Relaxed structures from a DFT study of Ni on Si's site at the Si core of the basal 30° Shockley partial in SiC (P63mc)

They can include metastable forms and reference structures, such as a clean host or a free molecule. Learned potentials proposed many of the starting structures, and made any amorphous part.

The defect in the dipole's cell (C448NiSi447, charge +1, net moment 1 μB), relaxed in r2SCAN:
896
Lattice="19.1785 -20.1684 -0.681 18.2296 20.1684 0.7312 0 0 12.3107" pbc="T T T"
C 20.711 -0.31 0.023
Si 11.868 0.264 0.048
Si 17.144 0.312 0.037
Si 20.817 -2.199 0.141
C 15.395 -0.33 0.091
C 17.273 -17.957 0.184
Si 20.837 -17.332 0.19
C 20.888 -15.441 0.245
C 20.898 -5.351 0.246
Si 19.104 -4.729 0.233
C 19.053 -2.833 0.164
C 24.444 -2.78 0.197
Si 15.49 -2.219 0.196
Si 26.236 -2.135 0.237
C 15.555 -15.434 0.28
Si 19.116 -14.808 0.255
C 19.142 -12.913 0.288
C 24.502 -12.926 0.312
Si 15.587 -12.287 0.322
Si 20.927 -12.289 0.289
C 15.593 -10.404 0.324
C 20.933 -10.397 0.302
Si 17.37 -9.772 0.302
Si 22.714 -9.762 0.324
C 17.362 -7.879 0.286
C 22.707 -7.858 0.319
Si 15.582 -7.261 0.3
Si 20.918 -7.243 0.286
C 15.562 -5.376 0.274
Si 13.781 -4.757 0.313
Si 24.478 -4.693 0.283
C 13.742 -2.864 0.278
Si 10.249 -2.319 0.337
C 13.807 -12.905 0.362
C 10.257 -10.396 0.427
C 26.288 -10.402 0.383
Si 12.037 -9.776 0.375
Si 28.071 -9.769 0.449
C 12.033 -7.895 0.357
Si 10.253 -7.287 0.418
Si 26.285 -7.214 0.391
C 10.249 -5.416 0.422
C 26.282 -5.297 0.36
C 28.067 -7.853 0.474
Si 8.479 -4.786 0.495
Si 29.892 -4.698 0.533
C 8.486 -2.908 0.535
C 31.669 -5.345 0.589
C 29.931 -2.788 0.588
Si 4.998 -2.222 0.648
Si 8.667 0.247 0.591
C 3.219 -2.845 0.662
Si 31.752 -2.187 0.678
C 5.073 -0.328 0.746
C 31.87 -0.291 0.826
Si 3.326 0.312 0.773
Si 35.424 0.322 0.829
Si 30.131 0.375 0.874
C 3.426 2.203 0.869
Si 7.051 2.787 0.936
C 8.847 2.114 0.989
C 30.224 2.252 1.023
Si 33.747 2.848 0.953
C 7.09 4.686 0.994
Si 5.304 5.338 0.962
Si 7.112 7.86 1.039
Si 28.502 2.943 1.149
Si 10.698 5.297 1.122
Si 32.023 5.377 1.065
C 10.69 7.213 1.123
C 28.487 4.803 1.165
Si 26.71 5.412 1.247
C 26.709 7.288 1.235
Si 12.472 7.853 1.205
Si 28.488 7.901 1.173
C 12.464 9.755 1.214
Si 24.926 10.397 1.228
C 24.929 12.277 1.223
Si 12.471 12.924 1.244
C 24.977 2.261 1.337
C 12.497 4.684 1.259
C 23.178 4.755 1.33
Si 16.075 5.35 1.33
Si 21.398 5.376 1.348
C 16.052 7.247 1.284
C 21.383 7.265 1.312
Si 17.827 7.877 1.306
Si 23.153 7.895 1.287
C 17.817 9.766 1.292
C 23.15 9.773 1.266
Si 14.248 10.39 1.26
Si 19.596 10.4 1.293
C 14.252 12.293 1.278
C 19.603 12.292 1.298
Si 17.827 12.915 1.306
Si 23.158 12.907 1.269
C 17.852 14.805 1.335
C 23.174 14.79 1.299
Si 16.081 15.438 1.333
Si 21.41 15.43 1.334
C 14.34 2.189 1.426
C 19.704 2.216 1.436
Si 12.523 2.786 1.356
Si 17.914 2.838 1.433
Si 23.204 2.873 1.385
C 17.864 4.727 1.362
C 16.131 17.334 1.392
Si 17.924 17.963 1.411
Si 19.803 0.322 1.545
Si 25.043 0.376 1.49
C 18.003 19.859 1.489
C 18.058 -0.322 1.581
C 23.33 -0.296 1.559
Si 14.451 0.298 1.604
C 19.933 -17.959 1.714
Si 18.171 -17.327 1.732
C 16.394 -2.847 1.735
C 21.73 -2.821 1.703
Si 18.148 -2.21 1.691
Si 23.497 -2.181 1.705
C 12.663 -0.352 1.696
C 18.217 -15.438 1.788
Si 16.451 -14.803 1.819
Si 21.794 -14.814 1.794
C 21.82 -12.915 1.826
Si 18.254 -12.289 1.832
Si 23.607 -12.293 1.849
C 18.26 -10.401 1.839
Si 20.039 -9.767 1.838
C 14.694 -7.882 1.848
C 20.031 -7.871 1.826
Si 18.247 -7.253 1.818
C 18.225 -5.364 1.783
C 23.583 -5.329 1.822
Si 16.44 -4.74 1.795
Si 21.78 -4.718 1.779
C 27.2 -2.731 1.835
Si 12.828 -2.235 1.809
C 16.472 -12.912 1.852
Si 12.925 -12.277 1.912
C 12.927 -10.401 1.906
C 23.61 -10.395 1.868
Si 14.703 -9.772 1.866
Si 25.394 -9.761 1.913
C 25.388 -7.846 1.92
Si 12.913 -7.267 1.884
Si 23.598 -7.23 1.862
C 12.894 -5.381 1.868
Si 11.113 -4.76 1.944
Si 27.188 -4.666 1.909
Si 9.364 -9.777 1.975
C 9.362 -7.902 1.962
Si 7.589 -7.278 2.022
Si 28.966 -7.226 2.03
C 7.598 -5.403 2.045
C 28.974 -5.314 2.044
C 11.067 -2.834 1.951
Si 5.838 -4.751 2.104
Si 7.665 -2.26 2.116
Si 29.032 -2.17 2.125
Si 32.581 -4.721 2.151
C 5.876 -2.857 2.161
C 32.628 -2.822 2.215
Si 2.349 -2.209 2.211
C 7.827 -0.368 2.194
Si 34.432 -2.201 2.256
C 2.42 -0.314 2.289
Si 0.669 0.319 2.31
Si 6.026 0.287 2.275
C 29.195 -0.277 2.385
C 34.517 -0.305 2.355
Si 32.762 0.335 2.386
C 6.126 2.175 2.442
Si 4.345 2.82 2.426
Si 27.578 0.538 2.471
C 32.851 2.221 2.489
C 4.395 4.714 2.485
Si 9.781 2.727 2.619
Si 31.108 2.871 2.56
C 9.791 4.646 2.625
C 31.129 4.752 2.611
Si 8.001 5.309 2.558
C 8.008 7.223 2.583
C 27.596 2.338 2.695
Si 29.374 5.412 2.694
C 29.376 7.287 2.702
Si 9.793 7.849 2.651
C 9.787 9.757 2.678
Si 11.569 10.392 2.743
Si 25.826 2.927 2.84
C 25.824 4.789 2.806
Si 13.394 5.329 2.8
C 13.375 7.232 2.76
C 24.043 7.281 2.825
Si 15.153 7.867 2.811
Si 20.491 7.886 2.849
Si 25.817 7.902 2.78
C 15.143 9.761 2.805
C 20.485 9.771 2.83
C 25.816 9.773 2.759
Si 16.925 10.395 2.828
Si 22.261 10.402 2.81
C 11.569 12.303 2.768
C 16.931 12.292 2.84
C 22.267 12.289 2.811
Si 15.152 12.916 2.827
Si 20.495 12.914 2.838
C 11.607 2.135 2.898
C 22.348 2.232 2.945
C 15.191 4.714 2.87
C 20.525 4.737 2.9
Si 18.742 5.363 2.894
Si 24.048 5.4 2.852
C 18.72 7.256 2.852
C 15.176 14.81 2.856
C 20.516 14.801 2.867
Si 18.75 15.435 2.883
C 18.795 17.33 2.939
C 26.037 -0.256 3.039
C 17.037 2.206 2.981
Si 15.237 2.824 2.954
Si 20.567 2.85 2.963
C 15.403 -0.335 3.136
C 20.692 -0.312 3.106
Si 17.148 0.311 3.095
Si 22.429 0.34 3.072
C 19.049 -2.834 3.244
Si 20.81 -2.2 3.222
C 17.272 -17.956 3.261
Si 20.839 -17.332 3.266
C 20.889 -15.442 3.322
Si 19.117 -14.808 3.332
C 15.563 -5.377 3.348
C 20.896 -5.353 3.325
Si 19.102 -4.73 3.312
C 13.742 -2.868 3.334
C 24.443 -2.789 3.275
Si 15.491 -2.223 3.261
Si 26.227 -2.141 3.306
Si 11.792 0.254 3.297
C 15.555 -15.433 3.357
C 13.808 -12.903 3.44
C 19.142 -12.912 3.366
C 24.5 -12.923 3.39
Si 15.588 -12.286 3.398
Si 20.927 -12.289 3.367
C 15.593 -10.404 3.399
C 20.933 -10.397 3.38
Si 17.37 -9.771 3.379
Si 22.714 -9.763 3.401
C 12.033 -7.895 3.434
C 17.362 -7.879 3.362
C 22.706 -7.86 3.396
Si 15.582 -7.262 3.377
Si 20.917 -7.245 3.364
C 26.28 -5.301 3.439
Si 13.782 -4.759 3.385
Si 24.475 -4.695 3.362
C 10.257 -10.394 3.505
C 26.288 -10.402 3.461
Si 12.037 -9.776 3.451
Si 28.071 -9.769 3.527
Si 10.253 -7.288 3.486
Si 26.284 -7.216 3.47
C 10.248 -5.418 3.492
C 28.067 -7.853 3.551
Si 8.476 -4.792 3.584
Si 29.892 -4.698 3.617
C 8.474 -2.919 3.645
Si 10.229 -2.318 3.598
C 31.669 -5.346 3.667
C 3.22 -2.845 3.733
C 29.927 -2.79 3.674
Si 5 -2.222 3.717
Si 31.744 -2.188 3.758
C 5.083 -0.327 3.789
Si 3.33 0.312 3.83
Si 8.594 0.262 3.84
C 31.834 -0.29 3.903
Si 35.424 0.323 3.904
C 3.429 2.202 3.944
Si 30.085 0.368 3.985
Si 7.037 2.802 4.021
Si 33.747 2.849 4.03
Si 5.301 5.343 4.04
C 8.812 2.138 4.085
C 30.198 2.246 4.094
C 7.082 4.696 4.074
Si 32.024 5.379 4.143
Si 7.111 7.86 4.117
C 10.218 -0.508 4.161
Si 28.471 2.924 4.233
C 28.479 4.792 4.239
Si 10.699 5.297 4.196
C 10.69 7.213 4.199
C 12.503 4.688 4.33
Si 26.708 5.417 4.325
C 26.709 7.291 4.312
Si 12.473 7.852 4.283
Si 28.486 7.905 4.25
C 12.464 9.755 4.292
C 23.15 9.775 4.344
Si 14.248 10.39 4.338
Si 24.926 10.399 4.306
C 24.929 12.279 4.3
Si 12.471 12.924 4.321
Si 23.159 12.908 4.345
C 24.989 2.261 4.405
Si 12.536 2.796 4.427
C 17.863 4.725 4.441
C 23.179 4.755 4.407
Si 16.074 5.349 4.408
Si 21.4 5.376 4.426
C 16.051 7.246 4.362
C 21.383 7.266 4.39
Si 17.826 7.877 4.384
Si 23.152 7.898 4.365
C 17.817 9.766 4.37
Si 19.596 10.399 4.371
C 14.252 12.293 4.356
C 19.603 12.292 4.376
Si 17.827 12.915 4.384
C 17.852 14.805 4.413
C 23.174 14.791 4.372
Si 16.082 15.438 4.41
Si 21.41 15.431 4.409
Si 25.088 0.375 4.54
C 14.357 2.191 4.498
C 19.701 2.215 4.517
Si 17.911 2.836 4.512
Si 23.212 2.871 4.461
C 16.131 17.334 4.467
Si 17.924 17.963 4.488
C 23.353 -0.289 4.608
Si 19.79 0.32 4.627
C 18.002 19.859 4.566
C 18.039 -0.321 4.663
Si 14.536 0.297 4.667
C 19.936 -17.96 4.791
Si 18.173 -17.328 4.808
C 16.382 -2.843 4.814
C 21.731 -2.821 4.778
Si 18.141 -2.21 4.77
Si 23.498 -2.177 4.776
C 12.848 -0.368 4.753
C 18.218 -15.439 4.865
Si 16.451 -14.803 4.896
Si 21.791 -14.811 4.872
C 16.472 -12.911 4.929
C 21.818 -12.913 4.904
Si 18.254 -12.288 4.91
Si 23.607 -12.294 4.928
C 18.26 -10.401 4.917
C 23.61 -10.395 4.947
Si 14.708 -9.777 4.944
Si 20.039 -9.767 4.916
C 14.705 -7.895 4.925
C 20.03 -7.871 4.904
Si 18.245 -7.253 4.896
Si 23.597 -7.232 4.939
C 12.928 -5.42 4.946
C 18.222 -5.364 4.862
C 23.581 -5.335 4.899
Si 16.435 -4.738 4.873
Si 21.781 -4.718 4.857
C 27.193 -2.734 4.907
Si 12.873 -2.262 4.883
Si 12.925 -12.274 4.989
C 12.928 -10.399 4.983
Si 25.394 -9.761 4.991
C 9.365 -7.894 5.041
C 25.388 -7.847 4.999
Si 12.93 -7.287 4.962
Si 11.153 -4.839 5.019
Si 27.187 -4.664 4.986
C 11.167 -3.01 5.021
Si 9.366 -9.773 5.054
Si 7.588 -7.28 5.101
Si 28.966 -7.226 5.108
C 7.59 -5.408 5.125
C 28.973 -5.318 5.123
Si 5.829 -4.757 5.182
Si 32.583 -4.723 5.228
C 5.843 -2.871 5.241
Si 7.602 -2.252 5.198
Si 29.018 -2.15 5.212
C 32.633 -2.824 5.287
Si 2.356 -2.209 5.288
Si 34.433 -2.201 5.331
C 7.615 -0.359 5.295
C 2.439 -0.314 5.364
C 34.519 -0.305 5.423
Si 0.678 0.318 5.385
Si 5.929 0.303 5.366
C 29.15 -0.259 5.49
Si 32.767 0.334 5.45
C 6.101 2.188 5.523
Si 4.335 2.832 5.506
C 32.847 2.222 5.559
Si 31.1 2.868 5.631
C 4.389 4.721 5.563
Si 8.003 5.31 5.635
Si 9.799 2.74 5.687
C 9.797 4.653 5.702
C 31.127 4.752 5.684
C 8.008 7.223 5.661
Si 9.793 7.848 5.729
C 27.585 2.368 5.778
Si 29.372 5.417 5.762
C 13.374 7.23 5.839
C 29.376 7.291 5.776
C 9.787 9.756 5.755
C 25.816 9.777 5.837
Si 11.569 10.392 5.821
C 11.569 12.302 5.846
C 10.244 -0.516 5.9
Si 25.832 2.932 5.912
C 25.82 4.796 5.884
Si 13.392 5.326 5.881
Si 24.047 5.403 5.93
C 18.721 7.256 5.93
C 24.041 7.284 5.902
Si 15.153 7.866 5.889
Si 20.492 7.886 5.927
Si 25.816 7.904 5.857
C 15.143 9.76 5.883
C 20.486 9.771 5.908
Si 16.925 10.394 5.906
Si 22.262 10.403 5.888
C 16.931 12.291 5.918
C 22.269 12.291 5.888
Si 15.153 12.915 5.905
Si 20.496 12.915 5.916
C 15.177 14.808 5.933
C 20.518 14.802 5.945
C 11.638 2.154 5.957
C 22.357 2.23 6.021
Si 15.234 2.823 6.035
Si 20.574 2.849 6.04
C 15.189 4.713 5.951
C 20.527 4.736 5.977
Si 18.743 5.362 5.971
Si 18.751 15.436 5.961
C 18.798 17.331 6.016
C 25.943 -0.287 6.069
Si 22.45 0.337 6.135
Si 27.583 0.551 6.143
C 17.034 2.206 6.064
C 15.395 -0.331 6.248
C 20.705 -0.312 6.179
Si 11.868 0.264 6.204
Si 17.144 0.312 6.195
C 17.272 -17.956 6.336
Si 20.837 -17.332 6.345
C 19.051 -2.834 6.32
Si 20.814 -2.2 6.298
C 15.554 -15.433 6.433
C 20.888 -15.441 6.4
Si 19.116 -14.808 6.41
C 19.142 -12.913 6.443
Si 20.927 -12.289 6.445
C 17.362 -7.879 6.441
Si 20.918 -7.244 6.442
C 15.562 -5.376 6.429
C 20.896 -5.353 6.402
Si 19.103 -4.729 6.389
Si 24.471 -4.699 6.439
C 13.742 -2.864 6.433
C 24.429 -2.801 6.35
Si 15.49 -2.22 6.352
Si 26.204 -2.143 6.365
C 13.806 -12.904 6.517
C 24.502 -12.925 6.468
Si 15.587 -12.287 6.477
C 15.593 -10.404 6.48
C 20.932 -10.397 6.458
C 26.288 -10.402 6.539
Si 12.037 -9.776 6.531
Si 17.37 -9.771 6.457
Si 22.714 -9.763 6.479
C 12.033 -7.895 6.512
C 22.706 -7.86 6.475
Si 15.582 -7.261 6.455
Si 26.284 -7.214 6.548
C 26.28 -5.299 6.517
Si 13.781 -4.757 6.468
Si 10.249 -2.319 6.493
C 10.258 -10.396 6.583
Si 28.071 -9.769 6.604
C 28.067 -7.853 6.629
Si 10.253 -7.287 6.573
C 10.249 -5.416 6.577
C 31.672 -5.348 6.744
Si 8.479 -4.786 6.651
Si 29.896 -4.7 6.691
C 8.486 -2.908 6.69
C 29.939 -2.799 6.743
Si 8.667 0.247 6.746
C 3.219 -2.845 6.817
Si 4.998 -2.222 6.803
Si 31.755 -2.192 6.831
C 5.073 -0.328 6.901
Si 3.326 0.312 6.928
C 31.881 -0.296 6.971
Si 30.148 0.348 7.041
Si 35.425 0.322 6.977
C 3.426 2.203 7.025
C 8.847 2.114 7.144
Si 7.051 2.787 7.091
Si 33.745 2.849 7.103
C 7.09 4.686 7.15
Si 5.304 5.338 7.117
C 30.204 2.244 7.168
Si 32.021 5.378 7.218
Si 7.112 7.86 7.195
Si 28.483 2.97 7.294
C 28.49 4.822 7.317
Si 10.698 5.297 7.277
C 10.69 7.213 7.278
Si 28.487 7.901 7.329
C 12.497 4.684 7.415
Si 26.709 5.421 7.4
C 16.052 7.246 7.44
C 26.708 7.294 7.39
Si 12.472 7.853 7.361
Si 23.152 7.897 7.443
C 12.464 9.755 7.369
C 17.818 9.766 7.448
C 23.15 9.775 7.423
Si 14.248 10.39 7.415
Si 19.596 10.399 7.448
Si 24.926 10.398 7.385
C 14.253 12.292 7.434
C 24.929 12.278 7.379
Si 12.473 12.923 7.399
Si 23.158 12.907 7.425
C 24.998 2.251 7.483
Si 12.523 2.786 7.511
Si 23.22 2.867 7.539
C 17.865 4.726 7.518
C 23.182 4.752 7.485
Si 16.076 5.35 7.486
Si 21.402 5.374 7.504
C 21.384 7.264 7.468
Si 17.827 7.877 7.461
C 19.603 12.292 7.454
Si 17.827 12.915 7.461
C 17.852 14.805 7.49
C 23.174 14.79 7.455
Si 16.082 15.438 7.487
Si 21.41 15.43 7.49
C 16.131 17.335 7.544
Si 25.072 0.354 7.618
C 14.34 2.189 7.582
C 19.706 2.216 7.593
Si 17.916 2.838 7.589
Si 17.924 17.964 7.564
C 18.003 19.859 7.64
C 18.061 -0.322 7.739
C 23.345 -0.297 7.701
Si 19.807 0.321 7.703
Si 18.149 -2.21 7.848
Si 14.451 0.298 7.76
C 19.932 -17.959 7.869
Si 18.17 -17.328 7.886
C 18.216 -15.439 7.943
Si 21.794 -14.814 7.949
C 18.226 -5.364 7.939
Si 21.78 -4.718 7.936
C 16.394 -2.847 7.891
C 21.73 -2.822 7.858
Si 23.498 -2.183 7.855
C 12.663 -0.353 7.852
Si 16.45 -14.804 7.973
C 16.472 -12.913 8.007
C 21.819 -12.915 7.982
Si 18.253 -12.289 7.987
Si 23.607 -12.293 8.005
C 18.26 -10.401 7.994
C 23.61 -10.395 8.024
Si 14.703 -9.772 8.022
Si 20.039 -9.767 7.994
C 14.694 -7.882 8.003
C 20.031 -7.871 7.982
Si 12.913 -7.267 8.039
Si 18.247 -7.253 7.974
Si 23.597 -7.231 8.019
C 12.894 -5.381 8.024
C 23.582 -5.333 7.98
Si 16.44 -4.74 7.951
C 27.207 -2.718 7.978
Si 12.828 -2.235 7.965
Si 12.925 -12.277 8.068
C 12.927 -10.401 8.061
Si 9.365 -9.778 8.131
Si 25.394 -9.76 8.069
C 9.362 -7.903 8.118
C 25.388 -7.846 8.077
Si 11.113 -4.76 8.1
Si 27.191 -4.656 8.06
C 11.067 -2.834 8.107
Si 7.589 -7.278 8.178
Si 28.966 -7.225 8.185
C 7.598 -5.403 8.2
C 28.975 -5.315 8.2
Si 5.838 -4.751 8.259
Si 32.583 -4.723 8.306
C 5.876 -2.857 8.317
Si 7.665 -2.26 8.271
Si 29.055 -2.161 8.282
C 7.826 -0.368 8.35
C 32.634 -2.825 8.368
Si 2.348 -2.209 8.366
Si 34.436 -2.201 8.41
C 2.419 -0.314 8.444
Si 6.026 0.287 8.43
C 34.531 -0.306 8.504
Si 0.668 0.319 8.464
Si 32.782 0.332 8.53
Si 27.642 0.544 8.513
C 29.286 -0.293 8.581
C 6.126 2.174 8.598
C 32.853 2.221 8.636
Si 4.345 2.82 8.582
C 4.395 4.713 8.64
Si 31.106 2.867 8.704
Si 8.001 5.309 8.713
C 8.008 7.222 8.739
Si 9.781 2.727 8.775
C 9.791 4.646 8.78
C 31.129 4.751 8.763
Si 29.373 5.411 8.848
Si 9.793 7.849 8.807
C 9.787 9.757 8.833
C 27.622 2.361 8.856
C 13.375 7.232 8.915
C 29.376 7.287 8.861
Si 25.818 7.9 8.936
C 25.816 9.773 8.916
Si 11.569 10.392 8.899
C 11.569 12.302 8.923
Si 25.854 2.919 8.987
C 15.191 4.714 9.025
C 25.829 4.787 8.958
Si 13.394 5.329 8.956
Si 18.744 5.361 9.05
Si 24.053 5.397 9.006
C 18.721 7.255 9.008
C 24.044 7.279 8.98
Si 15.154 7.866 8.966
Si 20.493 7.885 9.004
C 15.143 9.76 8.961
C 20.486 9.77 8.986
Si 16.925 10.395 8.984
Si 22.262 10.401 8.966
C 16.931 12.292 8.995
C 22.267 12.289 8.967
Si 15.153 12.915 8.982
Si 20.495 12.914 8.993
C 15.178 14.808 9.011
C 20.516 14.801 9.023
Si 18.749 15.436 9.039
C 11.607 2.135 9.053
C 17.037 2.206 9.137
C 22.359 2.229 9.098
Si 15.238 2.824 9.109
Si 20.575 2.848 9.117
C 20.528 4.736 9.055
C 18.794 17.33 9.094
C 26.066 -0.245 9.174
Si 22.454 0.337 9.221
C 15.404 -0.335 9.292
C 20.708 -0.31 9.264
Si 17.149 0.311 9.251
C 17.273 -17.957 9.416
Si 20.838 -17.333 9.421
C 19.052 -2.833 9.401
C 24.451 -2.785 9.426
Si 15.491 -2.223 9.417
Si 20.816 -2.199 9.378
Si 26.235 -2.117 9.444
C 15.555 -15.434 9.511
C 20.889 -15.442 9.477
Si 19.116 -14.808 9.487
C 19.142 -12.913 9.521
C 24.5 -12.923 9.545
Si 20.927 -12.289 9.522
C 20.933 -10.397 9.535
Si 17.37 -9.772 9.534
C 17.362 -7.879 9.517
Si 15.582 -7.262 9.533
Si 20.918 -7.244 9.52
C 15.563 -5.377 9.504
C 20.897 -5.352 9.482
Si 13.782 -4.759 9.541
Si 19.104 -4.729 9.468
Si 24.479 -4.689 9.514
C 13.743 -2.868 9.49
Si 11.791 0.254 9.452
C 13.807 -12.905 9.595
Si 15.587 -12.287 9.554
C 15.593 -10.404 9.554
C 26.288 -10.402 9.617
Si 12.037 -9.777 9.607
Si 22.714 -9.763 9.557
C 12.033 -7.896 9.589
C 22.706 -7.859 9.554
Si 10.253 -7.289 9.641
Si 26.286 -7.212 9.624
C 10.248 -5.419 9.648
C 26.284 -5.294 9.593
C 10.257 -10.396 9.662
Si 28.071 -9.768 9.682
C 28.067 -7.853 9.706
Si 8.476 -4.792 9.74
C 31.672 -5.348 9.823
Si 29.895 -4.703 9.772
C 8.474 -2.919 9.801
C 29.939 -2.801 9.831
Si 10.229 -2.318 9.753
C 3.22 -2.845 9.889
Si 5 -2.222 9.872
Si 31.759 -2.188 9.913
C 5.082 -0.327 9.945
Si 3.329 0.312 9.985
Si 8.594 0.262 9.996
C 31.895 -0.296 10.058
Si 35.427 0.322 10.061
Si 30.155 0.354 10.103
C 3.428 2.202 10.099
C 8.812 2.138 10.24
C 30.225 2.24 10.247
Si 7.036 2.802 10.176
Si 33.747 2.848 10.183
C 7.082 4.696 10.229
Si 5.301 5.343 10.196
C 10.218 -0.508 10.316
Si 32.023 5.377 10.296
Si 7.112 7.86 10.272
Si 28.492 2.9 10.37
C 28.486 4.783 10.407
Si 10.699 5.297 10.351
C 10.69 7.213 10.354
Si 12.473 7.852 10.438
Si 28.487 7.902 10.408
C 12.464 9.755 10.447
C 12.503 4.689 10.486
Si 26.713 5.405 10.479
C 16.051 7.246 10.518
C 21.384 7.264 10.546
C 26.711 7.284 10.469
Si 17.826 7.876 10.539
Si 23.154 7.894 10.52
C 17.817 9.766 10.525
C 23.15 9.773 10.501
Si 14.248 10.39 10.493
Si 19.596 10.399 10.526
Si 24.927 10.398 10.462
C 14.252 12.292 10.512
C 19.603 12.292 10.532
C 24.929 12.278 10.456
Si 12.473 12.923 10.477
Si 17.827 12.915 10.539
Si 23.159 12.908 10.5
C 23.174 14.791 10.527
C 25.002 2.265 10.557
Si 12.536 2.796 10.582
Si 23.221 2.868 10.613
C 17.864 4.725 10.596
C 23.183 4.752 10.561
Si 16.074 5.349 10.563
Si 21.402 5.374 10.581
C 17.852 14.805 10.569
Si 16.082 15.438 10.566
Si 21.41 15.431 10.565
C 16.132 17.334 10.624
Si 17.924 17.963 10.644
Si 25.144 0.388 10.689
C 14.357 2.191 10.653
C 19.703 2.215 10.67
Si 17.912 2.836 10.667
C 18.004 19.859 10.723
C 18.043 -0.32 10.818
C 23.386 -0.284 10.77
Si 14.536 0.297 10.822
Si 19.797 0.321 10.781
C 19.935 -17.96 10.947
C 21.74 -2.816 10.934
Si 18.142 -2.209 10.925
Si 23.511 -2.17 10.927
C 12.847 -0.368 10.908
Si 18.172 -17.329 10.965
C 18.217 -15.44 11.021
Si 21.791 -14.811 11.027
C 18.222 -5.363 11.017
Si 16.435 -4.738 11.029
Si 21.785 -4.714 11.012
C 16.383 -2.843 10.97
Si 12.873 -2.262 11.038
Si 16.45 -14.804 11.051
C 16.472 -12.912 11.085
C 21.818 -12.913 11.06
Si 12.925 -12.277 11.145
Si 18.254 -12.289 11.065
Si 23.607 -12.293 11.083
C 12.928 -10.401 11.139
C 18.26 -10.401 11.072
C 23.61 -10.395 11.102
Si 14.707 -9.778 11.099
Si 20.039 -9.767 11.071
Si 25.394 -9.76 11.146
C 14.705 -7.895 11.081
C 20.03 -7.871 11.06
Si 12.93 -7.288 11.117
Si 18.245 -7.252 11.051
Si 23.599 -7.229 11.095
C 12.927 -5.421 11.101
C 23.586 -5.328 11.055
Si 27.188 -4.657 11.139
C 27.197 -2.715 11.065
Si 9.366 -9.774 11.209
C 9.365 -7.895 11.196
C 25.389 -7.845 11.153
Si 11.153 -4.839 11.174
C 11.167 -3.01 11.176
Si 7.588 -7.28 11.257
Si 28.965 -7.226 11.263
C 7.59 -5.408 11.28
C 28.972 -5.317 11.278
Si 5.828 -4.757 11.337
Si 32.583 -4.723 11.384
C 5.843 -2.871 11.396
C 32.634 -2.825 11.449
Si 7.602 -2.252 11.353
Si 2.355 -2.209 11.444
Si 29.027 -2.147 11.351
C 7.614 -0.359 11.45
Si 34.436 -2.201 11.49
C 2.438 -0.314 11.521
Si 0.677 0.318 11.542
Si 5.929 0.303 11.521
C 34.529 -0.306 11.588
C 29.276 -0.249 11.619
Si 32.78 0.332 11.613
C 6.101 2.188 11.678
C 32.855 2.221 11.719
Si 4.334 2.832 11.661
C 4.389 4.721 11.718
Si 9.799 2.74 11.842
Si 31.111 2.869 11.784
C 31.13 4.751 11.842
Si 8.003 5.31 11.79
C 8.008 7.223 11.817
C 9.797 4.653 11.857
Si 29.375 5.41 11.92
C 29.377 7.285 11.935
Si 9.793 7.849 11.885
C 9.787 9.757 11.911
C 27.611 2.345 11.95
C 25.831 4.777 12.041
Si 13.392 5.326 12.036
C 13.374 7.23 11.994
Si 15.153 7.866 12.044
Si 25.819 7.9 12.012
C 15.143 9.76 12.039
C 25.817 9.773 11.993
Si 11.569 10.392 11.976
Si 22.262 10.402 12.043
C 11.569 12.303 12.001
C 22.268 12.29 12.044
C 10.244 -0.516 12.055
C 11.638 2.154 12.112
Si 25.83 2.9 12.075
C 15.189 4.713 12.106
C 20.527 4.736 12.132
Si 18.743 5.362 12.126
Si 24.05 5.393 12.084
C 18.721 7.256 12.085
C 24.046 7.276 12.058
Si 20.492 7.886 12.081
C 20.486 9.77 12.063
Si 16.925 10.394 12.061
C 16.931 12.292 12.073
Si 15.153 12.915 12.06
Si 20.496 12.915 12.071
C 15.178 14.809 12.089
C 20.518 14.802 12.1
Si 18.751 15.436 12.117
Ni 27.637 0.476 12.181
C 17.034 2.206 12.218
C 22.358 2.231 12.173
Si 15.234 2.823 12.189
Si 20.573 2.849 12.193
C 18.798 17.331 12.173
C 25.936 -0.247 12.307
Si 22.458 0.339 12.287
